Relaxed point defects in CoRuP2 (Pmc21)

Each is one defect in a periodic cell, named by the atoms that it adds and removes. Nearby atoms may have rearranged, and its site needn't be the most stable one. Unless it was free, the lattice is the bulk crystal's, which may come from another functional.

One interstitial H atom (Co8HP16Ru8), relaxed in r2SCAN with the lattice free:
33
Lattice="0 5.7552 5.2803 0 -5.7543 5.2794 6.6103 -0.0004 -5.2798" pbc="T T T"
P 4.903 0.938 -0.923
Ru 4.811 -2.498 0.018
Co 3.27 -0.187 -0.029
Ru 4.826 3.247 0.013
P 3.308 -3.954 1.105
P 3.302 1.801 1.105
P 1.653 -0.946 1.667
P 4.957 -0.934 1.664
P 4.957 4.809 1.668
Co 3.309 -5.556 2.61
Co 0 0.158 2.568
Co 3.302 0.198 2.61
Ru 5.113 -3.257 2.657
Ru 1.531 -3.246 2.655
Ru 1.497 2.498 2.657
Ru 5.079 2.509 2.655
H 0 1.736 3.238
P 3.312 -1.868 3.58
P 3.299 3.887 3.58
P 0 -1.808 3.744
P 0 3.999 3.734
P 1.659 -4.805 4.301
P 4.951 0.95 4.301
P 1.707 0.938 4.357
Co 0 -0.19 5.227
Co 0 5.578 5.231
Ru 1.8 -2.497 5.298
Co 3.34 -0.186 5.251
Ru 1.784 3.248 5.293
P 0 -3.859 6.14
P 0 1.88 6.22
P 1.653 -0.933 6.944
Co 0 0.192 7.861
